Relaxed structures: P63/mmc Zr(0001) on P63/mmc Hf3Al3C5(0001)

1 cell of Zr(0001) on 1 of Hf3Al3C5(0001), with [2-1-10] along [11-20]; the film is strained by +2.4% and +2.4% in the plane and −1.5% along its normal. The learned potential PET-MAD placed the film on the substrate, for up to three pairs of terminations. DFT then relaxed up to 6 Å on each side of the interface, with the rest of the substrate held and the rest of the film rigid, and the same atoms of each slab alone.

The interface (3 Al, 5 C, 3 Hf and 5 Zr atoms), relaxed in r2SCAN+rVV10:
16
Lattice="3.3123 0 0 -1.6561 2.8685 0 0 0 38.4" pbc="T T F"
Al 1.653 2.866 7.093
C 1.653 0.953 7.314
Al 1.658 0.957 9.273
C 0 0.001 10.183
Hf 0 1.911 11.566
C 1.656 0.956 12.862
Hf 3.311 0.001 14.19
C 0 1.913 15.563
Hf 1.657 0.956 16.813
C 3.311 0.001 18.301
Al -0.001 1.913 19.09
Zr 0 0.001 21.34
Zr 1.647 0.962 23.837
Zr 0.003 0 26.359
Zr 1.662 0.956 28.946
Zr 3.307 0.003 31.34

The strained slab of P63/mmc Zr(0001) alone (5 Zr atoms), relaxed in r2SCAN+rVV10:
5
Lattice="3.3123 0 0 -1.6561 2.8685 0 0 0 23.04" pbc="T T F"
Zr 3.304 0.007 6.56
Zr 1.659 0.958 8.935
Zr -1.64 2.862 11.514
Zr 1.675 0.95 14.101
Zr -1.649 2.865 16.496

The interface (3 Al, 5 C, 3 Hf and 5 Zr atoms), relaxed in r2SCAN+rVV10:
16
Lattice="3.3123 0 0 -1.6561 2.8685 0 0 0 38.4" pbc="T T F"
Al 0.004 1.913 7.483
C -1.651 2.868 8.02
Hf 1.655 0.956 9.694
C -0.001 1.911 10.891
Hf 0 0 12.257
C 1.656 0.956 13.614
Hf -0.002 1.913 14.775
C 0.002 0 16.471
Al 1.657 0.957 16.993
Al 0 0 18.75
C 1.656 0.956 19.118
Zr -0.002 1.914 20.848
Zr -1.652 2.868 23.392
Zr 0.016 1.906 25.894
Zr -1.637 2.861 28.481
Zr 0.008 1.909 30.875

The slab of P63/mmc Hf3Al3C5(0001) alone (3 Al, 5 C and 3 Hf atoms), relaxed in r2SCAN+rVV10:
11
Lattice="3.3123 0 0 -1.6561 2.8685 0 0 0 25.6" pbc="T T F"
Al 0.004 1.913 6.852
C -1.651 2.868 7.389
Hf 1.655 0.956 9.063
C -0.001 1.911 10.26
Hf 0 0 11.626
C 1.656 0.956 12.982
Hf -0.001 1.913 14.274
C -1.656 2.868 15.668
Al 1.655 0.956 16.567
C 1.651 0.957 18.53
Al 3.3 0.004 18.745
